Relaxed structures from a DFT study of interstitial P in B4C (Cm)

They can include metastable forms and reference structures, such as a clean host or a free molecule. Learned potentials proposed many of the starting structures, and made any amorphous part.

A periodic cell (B252C63P, charge +1), relaxed in r2SCAN:
316
Lattice="1.4589 0 13.2618 -10.6971 -8.391 -4.4211 10.6971 -8.391 4.4211" pbc="T T T"
B -8.276 -9.301 -3.132
B -8.28 -7.491 -3.13
B -5.361 -9.766 -2.162
B -5.366 -7.015 -2.162
B -8.818 -8.399 -1.698
B -4.486 -11.19 -1.64
B -4.498 -5.593 -1.643
B -6.274 -11.192 -1.537
B -6.296 -5.592 -1.532
C -5.22 -8.393 -1.338
B -6.561 -8.363 -0.871
B -2.216 -5.6 -0.854
B -2.209 -11.194 -0.849
C -7.903 -8.38 -0.37
C -3.546 -11.195 -0.342
C -3.554 -5.597 -0.35
C -2.639 -13.992 -0.028
B -0.005 -11.193 -0.001
B -4.36 -8.395 -0.011
C -2.633 -8.391 -0.03
B -0.008 -5.592 -0.004
C -2.648 -2.802 -0.037
B 0.904 -15.344 0.466
B -3.495 -12.555 0.524
B 0.87 -12.629 0.52
B -7.751 -9.759 0.475
B -3.482 -9.829 0.515
B 0.864 -9.756 0.527
B -7.877 -7.026 0.522
B -3.499 -6.957 0.516
B 0.859 -7.028 0.528
B -3.512 -4.239 0.511
B 0.865 -4.156 0.52
B 0.908 -1.448 0.461
B -1.982 -14.894 1.332
B -1.986 -13.094 1.345
B 2.38 -12.094 1.341
B -6.297 -10.308 1.331
B 2.371 -10.295 1.348
B -1.981 -9.29 1.34
B -1.991 -7.49 1.339
B -6.36 -6.492 1.334
B 2.373 -4.684 1.349
B -2.004 -3.704 1.333
B -1.99 -1.904 1.329
B -0.542 -0.93 1.348
B -0.544 -15.865 1.353
B -0.571 -12.105 1.431
B -0.572 -10.287 1.434
B -4.911 -9.307 1.421
B -4.94 -7.489 1.421
B -0.58 -6.498 1.43
B 2.361 -6.487 1.357
B -0.582 -4.683 1.428
B 0.993 -15.348 2.207
B 0.994 -1.443 2.195
B -3.418 -12.572 2.274
B 0.942 -12.62 2.272
B 5.326 -12.559 2.257
B -7.7 -9.756 2.26
B -3.411 -9.817 2.266
B 0.941 -9.771 2.275
B 5.309 -9.81 2.276
B -7.784 -7.004 2.272
B -3.429 -6.974 2.264
B 0.932 -7.013 2.276
B 5.293 -6.96 2.299
B -3.446 -4.228 2.258
B 0.925 -4.163 2.278
B 5.33 -4.22 2.267
B -2.542 -14.001 2.795
B 1.818 -11.195 2.791
B -2.548 -8.393 2.785
B 6.179 -8.387 2.801
B 1.806 -5.585 2.795
B -2.578 -2.816 2.772
B 0.023 -11.198 2.905
B -4.345 -8.396 2.893
B 4.381 -8.39 2.919
B 0.012 -5.593 2.9
C 1.065 -14.008 3.088
C -3.285 -11.193 3.09
C 5.449 -11.19 3.09
C -7.689 -8.387 3.093
C 1.071 -8.391 3.097
C -3.305 -5.601 3.087
C 5.445 -5.582 3.113
C 1.041 -2.767 3.105
B -9.07 -8.404 3.492
B -0.273 -14.01 3.589
B -4.622 -11.193 3.576
B 4.106 -11.184 3.567
B -0.27 -8.4 3.573
B 8.483 -8.389 3.561
B -4.645 -5.594 3.567
B 4.1 -5.592 3.579
B -0.316 -2.816 3.588
C -1.608 -14.009 4.109
C -5.961 -11.192 4.08
C 2.769 -11.184 4.078
C -1.607 -8.396 4.082
C 7.146 -8.393 4.076
C -5.979 -5.589 4.079
C 2.759 -5.59 4.08
C -1.678 -2.852 4.089
B 1.936 -13.986 4.42
C 3.675 -13.985 4.386
B -2.426 -11.194 4.417
C -0.696 -11.197 4.396
B 6.317 -11.189 4.41
B -6.815 -8.388 4.411
C -5.075 -8.392 4.379
B 1.938 -8.388 4.42
C 3.67 -8.391 4.403
B -2.447 -5.615 4.412
C -0.706 -5.606 4.389
B 6.327 -5.599 4.424
B 1.98 -2.778 4.395
C 3.721 -2.804 4.371
B -1.556 -12.63 4.95
B 2.821 -12.543 4.937
B -5.928 -9.826 4.93
B -1.557 -9.758 4.942
B 2.812 -9.825 4.944
B 7.193 -9.753 4.937
B -5.932 -6.955 4.931
B -1.564 -7.038 4.942
B 2.814 -6.952 4.945
B 7.199 -7.038 4.944
B -1.572 -4.207 4.923
B 2.828 -4.226 4.932
B -4.42 -9.292 5.749
B -0.043 -4.689 5.748
C 0.478 -0.689 5.709
B 4.33 -13.08 5.753
B -0.046 -12.087 5.768
B 5.745 -12.098 5.837
B -3 -10.282 5.846
B -0.049 -10.288 5.765
B 5.745 -10.279 5.843
B -7.371 -9.3 5.84
B 4.323 -9.289 5.765
B -7.377 -7.482 5.839
B -4.424 -7.494 5.752
B 4.327 -7.489 5.767
B -0.048 -6.49 5.757
B -3.022 -4.688 5.848
B 1.394 -3.674 5.838
B 4.356 -3.708 5.75
B 1.56 -1.82 5.821
B 1.401 -14.833 5.907
B 1.387 -13.054 5.853
B -3.002 -12.098 5.852
B 1.37 -9.297 5.853
B 1.371 -7.479 5.852
B -3.007 -6.508 5.851
B 5.758 -6.51 5.855
B 5.764 -4.699 5.854
B 0.086 -15.881 5.989
B -0.617 -1.626 6.316
B -1.485 -12.615 6.693
B 2.904 -12.549 6.687
B -5.852 -9.813 6.677
B -1.486 -9.767 6.689
B 2.886 -9.808 6.692
B 7.263 -9.772 6.687
B -5.855 -6.969 6.677
B -1.485 -7.016 6.689
B 2.888 -6.963 6.692
B 7.277 -7.027 6.694
B -1.509 -4.189 6.669
B 2.909 -4.21 6.681
B 10.817 -8.4 7.102
B 3.782 -13.975 7.205
B -0.612 -11.189 7.21
B -4.978 -8.392 7.195
B 3.76 -8.386 7.211
B -0.61 -5.589 7.206
B 3.813 -2.801 7.2
B 1.994 -13.961 7.332
B -2.406 -11.191 7.319
B 6.324 -11.189 7.313
B -6.768 -8.391 7.293
B 1.965 -8.388 7.324
B -2.412 -5.594 7.325
B 6.353 -5.602 7.327
B 2.021 -2.781 7.315
C -1.196 -2.768 7.426
C -1.369 -13.992 7.52
C -5.719 -11.181 7.511
C 3.007 -11.182 7.512
C -1.352 -8.389 7.512
C 7.379 -8.402 7.517
C -5.72 -5.599 7.506
C 3.02 -5.582 7.511
B 1.665 -11.185 7.989
B -2.695 -8.395 7.987
B 6.036 -8.41 8.011
B 1.679 -5.601 7.989
C 0.331 -11.188 8.503
C -4.033 -8.391 8.488
C 4.694 -8.392 8.512
C 0.338 -5.595 8.492
B -0.491 -13.986 8.835
C 1.246 -13.985 8.808
B -4.851 -11.189 8.83
C -3.122 -11.193 8.808
B 3.856 -11.193 8.841
C 5.585 -11.187 8.81
P 10.151 -8.572 8.802
B -9.215 -8.395 8.782
C -7.481 -8.396 8.766
B -0.488 -8.39 8.836
C 1.244 -8.39 8.815
B -4.851 -5.588 8.825
C -3.123 -5.59 8.808
B 3.886 -5.589 8.837
C 5.619 -5.595 8.817
B -0.467 -2.791 8.849
C 1.273 -2.787 8.808
B 8.148 -8.407 8.905
B -3.978 -7.028 9.35
B -3.972 -4.148 9.343
B 0.377 -15.429 9.353
B -3.987 -12.623 9.362
B 0.381 -12.55 9.36
B 4.746 -12.624 9.363
B -3.975 -9.754 9.351
B 0.379 -9.827 9.363
B 4.685 -9.751 9.368
B 0.384 -6.957 9.361
B 4.749 -7.028 9.369
B 9.085 -6.974 9.406
B 0.389 -4.238 9.35
B 4.765 -4.157 9.362
B 0.405 -1.368 9.373
B 8.868 -9.994 9.51
B 1.889 -14.895 10.17
B 1.886 -13.095 10.177
B -2.474 -12.092 10.175
B 6.247 -12.082 10.178
B -2.471 -10.291 10.174
B 6.147 -10.282 10.171
B 1.879 -9.293 10.186
B 1.891 -7.49 10.184
B -5.415 -6.499 10.25
B -2.474 -6.492 10.175
B 6.246 -6.47 10.192
B -2.478 -4.695 10.171
B 6.267 -4.686 10.19
B 1.898 -3.695 10.169
B 1.905 -1.895 10.183
B -1.072 -14.894 10.267
B -1.059 -13.08 10.268
B 3.3 -12.108 10.275
B -5.41 -10.283 10.253
B 3.276 -10.297 10.281
B -1.059 -9.298 10.268
B 7.454 -9.257 10.259
B -1.059 -7.482 10.268
B 7.623 -7.471 10.321
B 3.309 -6.495 10.273
B 3.315 -4.679 10.267
B -1.063 -3.706 10.254
B -1.069 -1.882 10.259
B 0.449 -15.411 11.097
B 0.456 -12.566 11.108
B 4.827 -12.612 11.113
B 0.451 -9.813 11.112
B 4.777 -9.77 11.129
B 0.455 -6.968 11.11
B 4.818 -7.01 11.12
B 9.226 -6.996 11.147
B 0.457 -4.221 11.099
B 4.829 -4.165 11.112
B 0.456 -1.38 11.105
B 8.713 -9.755 11.35
B 1.329 -13.99 11.617
B 5.706 -11.185 11.635
B 1.326 -8.39 11.631
B 5.696 -5.586 11.639
B 1.331 -2.803 11.616
B -0.465 -13.989 11.739
B -0.465 -8.39 11.739
B 3.902 -5.586 11.747
B -0.468 -2.799 11.731
B 3.899 -11.197 11.757
B 9.896 -8.48 11.777
B 8.102 -8.279 11.836
C 0.59 -11.191 11.934
C 4.934 -8.384 11.947
C 0.586 -5.59 11.931
B 8.071 -11.088 12.291
B 3.631 -13.971 12.387
B 3.593 -8.386 12.421
B 7.986 -5.59 12.435
B 3.632 -2.816 12.389
C 2.292 -13.975 12.893
C 6.736 -11.183 12.895
C 2.26 -8.392 12.932
C 10.995 -8.423 12.922
C 6.643 -5.596 12.931
C 2.291 -2.818 12.89
C 3.183 -11.194 13.242
C 3.181 -5.59 13.241
B 5.774 -8.38 13.293
C 7.468 -8.329 13.289
B 6.692 -9.819 13.786
B 6.649 -6.934 13.825
B 8.191 -9.272 14.612
B 8.181 -7.474 14.624
B 5.272 -13.071 14.675
B 5.243 -9.307 14.706
B 5.225 -7.478 14.728
B 5.269 -3.704 14.689
C 11.281 -8.395 16.333

A periodic cell (B252C63P, charge +3), relaxed in r2SCAN with forces of up to 0.22 eV/Å left:
316
Lattice="1.4589 0 13.2618 -10.6971 -8.391 -4.4211 10.6971 -8.391 4.4211" pbc="T T T"
B -8.339 -9.293 -3.092
B -8.334 -7.49 -3.094
B -5.444 -9.865 -2.166
B -5.431 -6.925 -2.17
B -4.518 -11.247 -1.605
B -8.83 -8.391 -1.64
B -4.503 -5.554 -1.619
B -6.324 -11.245 -1.49
C -4.983 -8.391 -1.503
B -6.312 -5.552 -1.496
B -6.421 -8.395 -1.091
B -2.193 -11.245 -0.805
B -2.194 -5.541 -0.813
C -7.74 -8.392 -0.422
C -3.549 -11.196 -0.348
C -3.547 -5.587 -0.35
C -2.637 -13.991 -0.02
B 0.017 -11.19 0.021
B -4.313 -8.392 -0.01
C -2.587 -8.391 0.009
B 0.013 -5.594 0.017
C -2.638 -2.792 -0.023
B 0.862 -15.345 0.522
B -3.498 -12.561 0.532
B 0.874 -12.626 0.536
B -3.481 -9.842 0.526
B 0.886 -9.753 0.542
B -7.824 -9.749 0.484
B -7.824 -7.033 0.484
B 0.885 -7.03 0.541
B -3.48 -6.94 0.524
B -3.499 -4.223 0.53
B 0.871 -4.158 0.534
B 0.859 -1.438 0.523
B -1.988 -13.083 1.35
B -6.352 -10.302 1.331
B -6.352 -6.481 1.33
B -1.989 -3.698 1.348
B -0.566 -15.875 1.443
B -1.986 -14.885 1.353
B -0.567 -12.094 1.447
B 2.375 -12.074 1.352
B -0.559 -10.279 1.447
B 2.389 -10.283 1.357
B -4.941 -9.304 1.401
B -1.979 -9.298 1.363
B -4.941 -7.478 1.399
B -1.98 -7.485 1.362
B -0.56 -6.504 1.445
B 2.386 -6.501 1.358
B -0.569 -4.689 1.444
B 2.37 -4.713 1.353
B -1.988 -1.896 1.351
B -0.568 -0.906 1.444
B -7.786 -9.758 2.247
B -7.786 -7.022 2.247
B 0.956 -15.36 2.278
B -3.426 -12.561 2.279
B 0.948 -12.608 2.284
B 5.316 -12.53 2.274
B -3.428 -9.815 2.272
B 0.951 -9.762 2.288
B 5.325 -9.808 2.276
B -3.428 -6.966 2.27
B 0.948 -7.02 2.288
B 5.324 -6.978 2.278
B 5.306 -4.263 2.281
B -3.427 -4.22 2.277
B 0.945 -4.175 2.283
B 0.952 -1.421 2.279
B -2.549 -13.982 2.797
B 1.824 -11.183 2.803
B -2.557 -8.39 2.798
B 6.202 -8.392 2.797
B 1.819 -5.6 2.803
B -2.55 -2.798 2.795
B 0.028 -11.182 2.92
B -4.356 -8.391 2.886
B 4.401 -8.393 2.909
B 0.025 -5.599 2.917
C 1.082 -13.985 3.096
C -3.3 -11.182 3.102
C 5.45 -11.178 3.106
C -7.671 -8.39 3.07
C 1.074 -8.391 3.115
C -3.3 -5.598 3.099
C 5.447 -5.612 3.112
C 1.082 -2.797 3.096
B -0.26 -13.982 3.58
B -4.644 -11.198 3.578
B 4.11 -11.156 3.6
B -9.014 -8.39 3.553
B -0.27 -8.39 3.588
B 8.482 -8.392 3.578
B -4.643 -5.582 3.576
B 4.106 -5.631 3.603
B -0.261 -2.797 3.579
C -1.599 -13.976 4.087
C -5.985 -11.192 4.075
C 2.769 -11.182 4.091
C -1.613 -8.389 4.09
C 7.147 -8.391 4.088
C -5.984 -5.589 4.074
C 2.765 -5.6 4.091
C -1.6 -2.801 4.084
B 1.952 -13.988 4.413
C 3.684 -13.964 4.399
B -2.434 -11.18 4.428
C -0.7 -11.176 4.413
B 6.327 -11.182 4.425
B -6.818 -8.39 4.396
C -5.084 -8.39 4.379
B 1.943 -8.391 4.433
C 3.677 -8.392 4.402
B 10.689 -8.391 4.422
B -2.433 -5.598 4.425
C -0.698 -5.601 4.408
B 6.328 -5.602 4.427
B 1.95 -2.794 4.413
C 3.68 -2.821 4.402
B 2.82 -12.543 4.947
B -5.945 -9.829 4.924
B -5.945 -6.952 4.923
B -1.555 -4.159 4.947
B 2.816 -4.241 4.949
B -1.557 -12.618 4.952
B 2.817 -9.825 4.956
B -1.566 -9.74 4.959
B 7.2 -9.748 4.951
B -1.563 -7.036 4.956
B 2.818 -6.958 4.955
B 7.201 -7.035 4.953
B -0.037 -15.883 5.758
B 1.397 -14.912 5.828
B 1.378 -13.082 5.849
B 4.335 -13.072 5.767
B -0.048 -12.083 5.776
B -0.053 -10.274 5.787
B -7.401 -9.3 5.823
B -4.44 -9.289 5.756
B 4.333 -9.291 5.768
B -7.401 -7.48 5.822
B -4.439 -7.489 5.756
B 4.334 -7.49 5.768
B -0.049 -6.499 5.78
B -0.046 -4.692 5.771
B 1.378 -3.697 5.849
B 4.334 -3.71 5.769
B 1.396 -1.868 5.828
B -0.037 -0.896 5.758
B -3.006 -12.094 5.855
B 5.755 -12.091 5.858
B -3.015 -10.268 5.862
B 5.756 -10.277 5.857
B 1.376 -9.296 5.87
B 1.377 -7.483 5.869
B -3.011 -6.508 5.861
B 5.757 -6.505 5.859
B -3.003 -4.683 5.85
B 5.755 -4.691 5.859
B -1.487 -12.609 6.7
B 2.895 -12.565 6.691
B -5.899 -9.82 6.665
B -1.508 -9.764 6.716
B 2.899 -9.814 6.7
B 7.273 -9.764 6.699
B -5.9 -6.958 6.663
B -1.496 -7.006 6.708
B 2.9 -6.966 6.7
B 7.274 -7.017 6.701
B -1.484 -4.165 6.695
B 2.893 -4.216 6.693
B 3.774 -13.985 7.201
B -0.616 -11.183 7.226
B -5.07 -8.387 7.153
B 3.782 -8.39 7.215
B -0.611 -5.591 7.221
B 3.774 -2.796 7.202
B 1.977 -13.995 7.311
B -2.42 -11.188 7.317
B 6.35 -11.187 7.328
B -6.835 -8.39 7.285
B 1.996 -8.39 7.327
B 10.742 -8.39 7.339
B -2.413 -5.583 7.31
B 6.351 -5.595 7.33
B 1.977 -2.785 7.311
C -1.351 -13.983 7.518
C -5.764 -11.192 7.501
C 3.025 -11.19 7.521
C 7.406 -8.391 7.522
C -5.756 -5.591 7.503
C 3.024 -5.591 7.521
C -1.351 -2.794 7.517
C -1.338 -8.378 7.577
B 1.683 -11.209 7.984
B 6.065 -8.391 8.001
B 1.682 -5.575 7.987
C 0.344 -11.189 8.514
C -4.312 -8.399 8.494
C 4.725 -8.39 8.505
C 0.343 -5.594 8.513
P -2.674 -8.362 8.608
B -0.484 -13.99 8.837
C 1.249 -13.99 8.81
B -4.927 -11.242 8.823
C -3.168 -11.197 8.799
B 3.895 -11.188 8.841
C 5.627 -11.188 8.816
C -7.52 -8.391 8.797
B -0.348 -8.389 8.829
C 1.298 -8.389 8.833
B 8.276 -8.39 8.84
C 10.008 -8.389 8.818
C -3.15 -5.562 8.795
B 3.894 -5.594 8.841
C 5.627 -5.592 8.817
B -4.901 -5.55 8.816
B -0.483 -2.791 8.835
C 1.249 -2.791 8.809
B -4.163 -9.81 9.346
B 0.386 -15.425 9.362
B 0.395 -12.558 9.367
B 4.763 -12.622 9.362
B 0.438 -9.854 9.38
B 4.774 -9.751 9.364
B 9.147 -9.827 9.365
B -4.115 -6.97 9.359
B 4.773 -7.03 9.365
B 9.148 -6.951 9.365
B 0.431 -6.929 9.382
B 0.394 -4.224 9.366
B 4.761 -4.159 9.361
B 0.387 -1.356 9.361
B 1.889 -14.883 10.175
B 1.902 -13.086 10.185
B -2.482 -12.144 10.201
B 6.273 -12.089 10.183
B -2.538 -10.405 10.185
B 6.282 -10.289 10.182
B 1.935 -9.299 10.203
B 1.93 -7.483 10.202
B 6.282 -6.491 10.183
B -2.501 -6.406 10.169
B 6.271 -4.69 10.184
B -2.484 -4.644 10.179
B 1.901 -3.696 10.184
B 1.889 -1.898 10.175
B -1.055 -14.899 10.274
B -1.044 -13.091 10.274
B 3.321 -12.093 10.275
B -5.511 -10.334 10.289
B 3.341 -10.283 10.279
B 7.705 -9.299 10.273
B -0.981 -7.467 10.338
B 7.704 -7.48 10.273
B -5.497 -6.457 10.29
B 3.338 -6.498 10.279
B 3.319 -4.689 10.273
B -1.047 -3.693 10.269
B -1.055 -1.883 10.272
B -0.921 -9.309 10.36
B -2.451 -8.588 10.471
B 0.462 -15.411 11.113
B 0.466 -12.569 11.117
B 4.833 -12.603 11.108
B 4.85 -9.764 11.114
B 9.223 -9.81 11.111
B 4.849 -7.017 11.115
B 9.223 -6.968 11.111
B 0.464 -4.214 11.115
B 4.829 -4.179 11.107
B 0.46 -1.371 11.112
B 0.527 -9.826 11.172
B 0.509 -6.959 11.166
B 1.335 -13.989 11.631
B 5.716 -11.186 11.628
B 10.099 -8.389 11.629
B 5.715 -5.593 11.629
B 1.332 -2.794 11.63
B -0.459 -13.992 11.749
B 1.424 -8.387 11.657
B 8.301 -8.389 11.747
B -0.461 -2.791 11.746
B 3.922 -11.184 11.751
B 3.92 -5.598 11.751
B -0.333 -8.386 11.854
C 4.992 -8.39 11.933
C 0.604 -11.199 11.963
C 0.602 -5.585 11.957
B 3.596 -13.976 12.397
B 8.001 -11.158 12.4
B 3.67 -8.391 12.449
B 8.001 -5.622 12.399
B 3.586 -2.807 12.391
C 2.272 -13.983 12.93
C 6.663 -11.174 12.918
C 11.047 -8.39 12.92
C 6.664 -5.602 12.919
C 2.266 -2.8 12.931
C 2.33 -8.391 12.952
C 3.2 -11.185 13.247
C 7.578 -8.389 13.242
C 3.197 -5.598 13.246
B 5.845 -8.39 13.263
B 6.696 -12.513 13.779
B 6.713 -9.82 13.79
B 6.713 -6.96 13.791
B 6.699 -4.261 13.778
B 8.222 -9.29 14.61
B 8.221 -7.492 14.611
B 5.25 -13.044 14.697
B 5.269 -9.298 14.698
B 5.267 -7.485 14.699
B 5.246 -3.75 14.703
C 11.283 -8.391 16.361

A periodic cell (B252C63P, charge -2, net moment 1 μB), relaxed in r2SCAN:
316
Lattice="1.4589 0 13.2618 -10.6971 -8.391 -4.4211 10.6971 -8.391 4.4211" pbc="T T T"
B -8.311 -9.297 -3.076
B -8.312 -7.497 -3.086
B -5.37 -7.02 -2.172
B -5.376 -9.762 -2.146
B -4.514 -11.183 -1.616
B -8.867 -8.394 -1.634
B -6.277 -5.596 -1.56
B -4.494 -5.601 -1.65
B -6.304 -11.18 -1.506
C -5.238 -8.385 -1.329
B -2.232 -11.22 -0.854
B -6.581 -8.396 -0.853
B -2.203 -5.601 -0.859
C -7.917 -8.397 -0.351
C -3.543 -5.596 -0.356
C -3.566 -11.194 -0.327
C -2.691 -13.985 0.005
B -4.365 -8.392 -0.009
C -2.633 -8.398 -0.027
B 0.013 -5.602 0.01
C -2.622 -2.801 -0.023
B 0 -0.029 0.022
B 0.879 -15.36 0.52
B 0.882 -12.645 0.498
B -3.525 -12.548 0.545
B -3.505 -9.832 0.526
B -7.886 -9.741 0.545
B 0.879 -9.75 0.519
B -7.83 -7.012 0.476
B -3.486 -6.956 0.513
B 0.884 -7.035 0.531
B -3.477 -4.232 0.513
B 0.885 -4.166 0.532
B 0.879 -1.452 0.537
B -2.002 -13.084 1.35
B 2.388 -12.09 1.327
B 2.382 -10.287 1.336
B -1.991 -9.295 1.342
B -1.986 -7.494 1.343
B -6.325 -6.487 1.292
B -1.978 -3.7 1.345
B -1.98 -1.9 1.344
B -0.568 -15.887 1.438
B -2.002 -14.89 1.355
B -0.564 -12.099 1.42
B -6.388 -10.265 1.367
B -0.565 -10.28 1.43
B -4.948 -9.293 1.43
B -4.926 -7.478 1.413
B -0.561 -6.509 1.438
B 2.385 -6.499 1.355
B -0.559 -4.69 1.438
B 2.389 -4.699 1.355
B -0.559 -0.922 1.454
B 0.951 -12.612 2.249
B -7.73 -7.003 2.205
B 0.949 -15.368 2.262
B -3.431 -12.56 2.288
B 5.336 -12.567 2.251
B -3.432 -9.811 2.274
B 0.948 -9.765 2.268
B 5.32 -9.817 2.281
B -7.845 -9.716 2.31
B -3.424 -6.967 2.266
B 0.951 -7.022 2.281
B 5.293 -6.975 2.296
B -3.418 -4.22 2.266
B 0.954 -4.176 2.281
B 5.309 -4.216 2.289
B 0.957 -1.43 2.284
B -2.548 -13.983 2.804
B 1.825 -11.184 2.77
B -2.556 -8.39 2.788
B 6.175 -8.394 2.812
B 1.824 -5.598 2.8
B -2.542 -2.799 2.788
B 0.032 -11.188 2.896
B -4.359 -8.383 2.896
B 4.385 -8.4 2.919
B 0.031 -5.599 2.906
C 1.089 -13.985 3.066
C -3.301 -11.183 3.108
C 5.48 -11.201 3.092
C 1.077 -8.396 3.107
C -7.791 -8.333 3.09
C -3.305 -5.594 3.094
C 5.435 -5.593 3.118
C 1.087 -2.804 3.109
B 4.131 -11.168 3.543
B -0.243 -13.988 3.573
B -4.646 -11.182 3.582
B -0.266 -8.399 3.582
B 8.46 -8.385 3.597
B -4.646 -5.589 3.586
B 4.096 -5.592 3.595
B -0.255 -2.789 3.582
B -9.153 -7.91 3.681
C 2.792 -11.149 4.033
C -1.581 -13.985 4.085
C -5.984 -11.187 4.084
C -1.608 -8.391 4.078
C 7.119 -8.38 4.1
C -5.989 -5.565 4.082
C 2.76 -5.593 4.099
C -1.596 -2.795 4.08
C 3.733 -13.972 4.329
B 1.987 -13.968 4.362
B -2.423 -11.188 4.425
C -0.692 -11.181 4.392
B 6.349 -11.185 4.412
B -6.873 -8.384 4.39
C -5.104 -8.383 4.38
B 1.944 -8.395 4.435
C 3.671 -8.393 4.412
B -2.427 -5.593 4.412
C -0.693 -5.599 4.393
B 1.948 -2.794 4.437
C 3.675 -2.789 4.411
B 6.29 -5.593 4.451
B 2.9 -12.529 4.849
B -5.943 -9.816 4.93
B -1.554 -9.751 4.946
B 7.202 -9.745 4.948
B -5.975 -6.957 4.936
B -1.561 -7.032 4.941
B -1.541 -4.161 4.938
B -1.534 -12.623 4.951
B 2.816 -9.831 4.959
B 2.814 -6.957 4.958
B 7.169 -7.029 4.97
B 2.819 -4.228 4.959
B 4.4 -13.069 5.676
B -0.005 -15.876 5.787
B 1.439 -14.86 5.795
B 1.452 -13.022 5.751
B -0.012 -12.067 5.753
B 5.791 -12.092 5.825
B -0.044 -10.277 5.767
B 5.761 -10.28 5.85
B -4.43 -9.287 5.755
B 4.316 -9.306 5.785
B -4.447 -7.482 5.751
B 4.319 -7.498 5.778
B -3.01 -6.498 5.842
B -0.049 -6.501 5.761
B -2.981 -4.678 5.841
B -0.04 -4.701 5.763
B 4.321 -3.681 5.782
B -0.034 -0.9 5.772
B -2.982 -12.1 5.859
B -2.998 -10.278 5.853
B -7.379 -9.335 5.851
B 1.376 -9.303 5.867
B -7.403 -7.554 5.898
B 1.372 -7.488 5.862
B 5.735 -6.501 5.883
B 5.737 -4.679 5.882
B 1.377 -3.704 5.864
B 1.372 -1.888 5.868
B 3.033 -12.491 6.564
B -1.45 -12.616 6.702
B -5.854 -9.818 6.686
B -1.482 -9.766 6.695
B 2.862 -9.844 6.736
B 7.281 -9.765 6.692
B -5.875 -6.954 6.689
B -1.49 -7.019 6.688
B 2.887 -6.972 6.705
B 7.264 -7.013 6.713
B -1.474 -4.178 6.686
B 2.889 -4.208 6.707
B 2.097 -13.858 7.131
B 3.828 -13.946 7.134
B -0.59 -11.174 7.225
B -4.988 -8.387 7.203
B 3.758 -8.399 7.218
B -0.609 -5.602 7.205
B 3.751 -2.775 7.222
B -2.395 -11.195 7.325
B 6.362 -11.185 7.31
B -6.773 -8.411 7.334
B 1.966 -8.403 7.336
B 10.734 -8.396 7.334
B -2.407 -5.595 7.312
B 6.347 -5.589 7.345
B 1.961 -2.786 7.34
C -1.319 -13.997 7.534
C -5.724 -11.187 7.522
C 2.965 -11.223 7.524
C -1.352 -8.387 7.521
C 7.415 -8.395 7.526
C -5.755 -5.557 7.498
C 3.028 -5.59 7.531
C -1.336 -2.814 7.513
B -2.696 -8.397 7.991
B 6.071 -8.374 7.995
B 1.682 -5.599 7.995
B 1.613 -11.718 8.068
C 0.305 -11.12 8.532
C -4.035 -8.396 8.492
C 4.731 -8.363 8.491
C 0.342 -5.611 8.494
B 1.437 -13.364 8.647
C 1.234 -14.922 8.673
B -0.382 -14.067 8.83
B -4.859 -11.19 8.846
C -3.125 -11.191 8.823
C 5.646 -11.161 8.798
B 3.9 -11.149 8.807
C -7.503 -8.405 8.821
B -0.485 -8.379 8.848
C 1.252 -8.386 8.823
B 8.291 -8.385 8.845
C 10.021 -8.392 8.827
B -4.899 -5.592 8.818
C -3.135 -5.597 8.797
C 5.632 -5.586 8.831
C 1.247 -2.833 8.834
B 3.899 -5.59 8.851
B -0.494 -2.855 8.859
B 0.4 -9.802 9.345
B 4.806 -9.718 9.349
B -3.99 -7.026 9.343
B -3.982 -4.165 9.347
B -3.988 -12.625 9.377
B 4.815 -12.576 9.361
B 0.161 -12.46 9.376
B -3.986 -9.753 9.365
B 9.154 -9.823 9.368
B 0.393 -6.957 9.367
B 4.779 -7.019 9.372
B 9.174 -6.955 9.38
B 0.391 -4.268 9.373
B 4.77 -4.152 9.375
B 0.374 -1.459 9.369
B 0.063 -15.67 9.477
B 1.781 -15.169 10.171
B -2.496 -12.087 10.21
B 6.328 -12.048 10.172
B -2.477 -10.286 10.192
B 6.313 -10.252 10.168
B 1.908 -9.275 10.182
B 1.903 -7.482 10.19
B -2.479 -6.501 10.171
B 6.292 -6.487 10.191
B -2.477 -4.715 10.171
B 6.288 -4.688 10.193
B 1.9 -3.725 10.196
B 1.893 -1.932 10.195
B -1.108 -13.073 10.321
B -5.432 -10.279 10.276
B 3.374 -10.198 10.266
B -1.046 -9.291 10.278
B 7.72 -9.284 10.268
B -1.051 -7.477 10.277
B 7.719 -7.475 10.277
B -5.433 -6.506 10.25
B 3.334 -6.501 10.284
B 3.331 -4.691 10.286
B -1.055 -3.751 10.285
B -1.061 -1.94 10.298
P 2.135 -13.13 10.359
B 3.496 -11.919 10.351
B 4.948 -12.569 11.119
B 0.469 -9.809 11.106
B 9.222 -9.819 11.113
B 4.892 -9.719 11.112
B 0.465 -6.971 11.118
B 4.857 -7.002 11.122
B 9.237 -6.978 11.129
B 0.464 -4.252 11.123
B 4.85 -4.169 11.122
B 0.457 -1.426 11.128
B 0.366 -15.481 11.188
B 0.37 -12.565 11.187
B 5.788 -11.145 11.627
B 1.341 -8.389 11.631
B 5.737 -5.587 11.641
B 1.337 -2.831 11.641
B -0.453 -8.393 11.744
B 8.299 -8.39 11.748
B 10.1 -8.429 11.664
B 1.148 -14.061 11.784
B -0.57 -13.996 11.784
B 4.011 -11.116 11.777
B 3.934 -5.592 11.755
B -0.456 -2.832 11.753
C 4.987 -8.365 11.949
C 0.577 -11.167 11.961
C 0.606 -5.613 11.957
B 3.484 -13.944 12.085
B 8.032 -11.178 12.43
B 3.637 -8.385 12.412
B 3.627 -2.794 12.413
B 8.049 -5.606 12.475
C 2.254 -14.026 12.923
C 6.698 -11.172 12.936
C 2.297 -8.389 12.919
C 6.684 -5.596 12.936
C 2.292 -2.812 12.93
C 10.938 -8.566 12.992
C 3.215 -11.179 13.231
C 3.205 -5.598 13.248
B 1.468 -11.187 13.258
B 5.841 -8.385 13.275
C 7.569 -8.392 13.253
B 6.716 -9.82 13.798
B 6.698 -6.954 13.806
B 8.22 -9.298 14.627
B 8.174 -7.49 14.642
B 5.269 -13.073 14.674
B 5.26 -9.304 14.697
B 5.255 -7.49 14.708
B 9.544 -6.517 14.746
B 5.263 -3.705 14.702
C 11.259 -8.479 16.422
